Relaxed structures: Fm-3m LaS(100) on P63/mmc Ti(0001)

7 cells of LaS(100) on 16 of Ti(0001), with [001] along [11-20]; the film is strained by −0.1% and −1.1% in the plane and +0.4% along its normal. The learned potential PET-MAD placed the film on the substrate, for up to three pairs of terminations. DFT then relaxed up to 6 Å on each side of the interface, with the rest of the substrate held and the rest of the film rigid, and the same atoms of each slab alone.

The interface (28 La, 28 S and 80 Ti atoms), relaxed in r2SCAN+rVV10:
136
Lattice="-5.86 0 0 -2.93 -20.2996 0 0 0 34.56" pbc="T T F"
Ti -7.334 -19.452 6.939
Ti -4.404 -19.452 6.939
Ti -5.869 -16.915 6.939
Ti -2.939 -16.915 6.939
Ti -7.334 -14.377 6.939
Ti -4.404 -14.377 6.939
Ti -5.869 -11.84 6.939
Ti -2.939 -11.84 6.939
Ti -4.404 -9.303 6.939
Ti -1.474 -9.303 6.939
Ti -5.869 -6.765 6.939
Ti -2.939 -6.765 6.939
Ti -4.404 -4.228 6.939
Ti -1.474 -4.228 6.939
Ti -5.869 -1.69 6.939
Ti -2.939 -1.69 6.939
Ti -5.86 -18.609 9.11
Ti -2.93 -18.609 9.11
Ti -7.325 -16.072 9.11
Ti -4.395 -16.072 9.11
Ti -5.86 -13.534 9.11
Ti -2.93 -13.534 9.11
Ti -7.325 -10.997 9.11
Ti -4.395 -10.997 9.11
Ti -5.86 -8.459 9.11
Ti -2.93 -8.459 9.11
Ti -4.395 -5.922 9.11
Ti -1.465 -5.922 9.11
Ti -5.86 -3.384 9.11
Ti -2.93 -3.384 9.11
Ti -4.395 -0.847 9.11
Ti -1.465 -0.847 9.11
Ti -7.325 -19.454 11.469
Ti -4.395 -19.454 11.469
Ti -5.86 -16.916 11.469
Ti -2.93 -16.916 11.469
Ti -7.325 -14.379 11.469
Ti -4.395 -14.379 11.469
Ti -5.86 -11.841 11.469
Ti -2.93 -11.841 11.469
Ti -4.395 -9.304 11.469
Ti -1.465 -9.304 11.469
Ti -5.86 -6.766 11.469
Ti -2.93 -6.766 11.469
Ti -4.395 -4.229 11.469
Ti -1.465 -4.229 11.469
Ti -5.86 -1.692 11.469
Ti -2.93 -1.692 11.469
Ti -4.395 -11.112 13.676
Ti -5.797 -18.551 13.772
Ti -2.993 -18.552 13.772
Ti -7.325 -16.142 13.838
Ti -5.887 -13.549 13.78
Ti -2.902 -13.549 13.781
Ti -7.325 -10.917 13.778
Ti -5.958 -8.415 13.788
Ti -2.831 -8.415 13.788
Ti -4.395 -6.053 13.766
Ti -5.947 -3.341 13.787
Ti -2.843 -3.341 13.788
Ti -4.395 -0.907 13.798
Ti -1.466 -0.771 13.79
Ti -4.395 -16.036 13.883
Ti -1.465 -5.834 13.886
Ti -4.393 -9.349 15.653
Ti -4.395 -4.21 15.698
Ti -7.324 -19.373 15.796
Ti -5.871 -11.77 15.942
Ti -2.917 -11.769 15.942
Ti -7.323 -14.428 16.023
Ti -4.394 -14.175 16.025
Ti -4.396 -19.404 16.061
Ti -5.822 -6.781 16.121
Ti -2.966 -6.779 16.121
Ti -5.861 -1.63 16.06
Ti -2.929 -1.63 16.063
Ti -5.868 -16.915 16.172
Ti -2.92 -16.917 16.169
Ti -1.463 -9.336 16.379
Ti -1.464 -4.07 16.375
S -4.395 -12.493 18.059
S -4.393 -18.174 18.269
S -7.321 -15.674 18.298
S -4.393 -1.159 18.398
La -4.393 -9.618 18.517
S -4.392 -6.792 18.484
La -4.394 -3.974 18.546
La -7.324 -18.613 18.681
La -7.325 -12.611 18.732
La -4.391 -15.326 18.767
S -1.463 -9.665 18.817
La -1.462 -6.758 18.807
S -1.464 -3.888 18.826
La -1.463 -0.97 18.764
La -7.324 -15.454 21.528
S -4.392 -9.707 21.52
S -4.392 -3.877 21.535
La -4.393 -0.958 21.534
La -4.393 -18.398 21.562
S -7.322 -18.346 21.583
S -4.394 -15.513 21.624
S -7.32 -12.563 21.635
La -4.391 -12.62 21.591
La -1.462 -9.693 21.642
La -4.392 -6.793 21.581
La -1.462 -3.884 21.647
S -1.463 -0.998 21.648
S -1.462 -6.791 21.659
La -7.321 -18.382 24.521
S -4.394 -18.382 24.512
S -7.324 -15.482 24.512
La -4.391 -15.482 24.521
La -7.321 -12.582 24.521
S -4.394 -12.582 24.512
La -4.391 -9.682 24.521
S -1.464 -9.682 24.512
S -4.394 -6.782 24.512
La -1.461 -6.782 24.521
La -4.391 -3.882 24.521
S -1.464 -3.882 24.512
S -4.394 -0.982 24.512
La -1.461 -0.982 24.521
La -4.395 -18.381 27.324
La -7.325 -15.481 27.324
La -4.395 -12.581 27.324
La -1.465 -9.681 27.324
La -4.395 -6.781 27.324
La -1.465 -3.882 27.324
La -4.395 -0.982 27.324
S -7.324 -18.381 27.576
S -4.394 -15.481 27.576
S -7.324 -12.581 27.576
S -4.394 -9.681 27.576
S -1.464 -6.781 27.576
S -4.394 -3.881 27.576
S -1.464 -0.982 27.576

The strained slab of Fm-3m LaS(100) alone (28 La and 28 S atoms), relaxed in r2SCAN+rVV10:
56
Lattice="-5.86 0 0 -2.93 -20.2996 0 0 0 22.4" pbc="T T F"
S -4.385 -18.345 6.691
S -7.315 -15.445 6.691
S -4.385 -12.545 6.691
S -1.455 -9.645 6.691
S -4.385 -6.745 6.691
S -1.456 -3.845 6.691
S -4.386 -0.945 6.691
La -7.316 -18.345 6.949
La -4.385 -15.445 6.949
La -7.315 -12.545 6.949
La -4.385 -9.646 6.949
La -1.456 -6.745 6.949
La -4.386 -3.845 6.949
La -1.456 -0.946 6.949
La -4.385 -18.346 9.73
La -7.315 -15.446 9.73
La -4.384 -12.546 9.73
La -1.455 -9.647 9.73
La -4.385 -6.746 9.73
La -1.455 -3.846 9.73
La -4.385 -0.947 9.73
S -7.314 -18.346 9.756
S -4.384 -15.446 9.757
S -7.314 -12.546 9.757
S -4.384 -9.646 9.757
S -1.454 -6.747 9.757
S -4.384 -3.847 9.757
S -1.454 -0.946 9.756
La -7.312 -18.348 12.665
S -4.385 -18.348 12.656
S -7.315 -15.448 12.656
La -4.382 -15.448 12.665
La -7.312 -12.548 12.665
S -4.385 -12.548 12.656
La -4.382 -9.648 12.665
S -1.455 -9.648 12.656
S -4.385 -6.748 12.656
La -1.452 -6.748 12.665
La -4.382 -3.848 12.665
S -1.455 -3.848 12.656
S -4.385 -0.948 12.656
La -1.452 -0.948 12.665
La -4.386 -18.347 15.468
La -7.316 -15.447 15.468
La -4.386 -12.547 15.468
La -1.455 -9.647 15.468
La -4.386 -6.747 15.468
La -1.456 -3.848 15.468
La -4.386 -0.947 15.468
S -7.315 -18.347 15.72
S -4.385 -15.447 15.72
S -7.315 -12.547 15.72
S -4.385 -9.647 15.72
S -1.455 -6.747 15.72
S -4.385 -3.847 15.72
S -1.455 -0.947 15.72
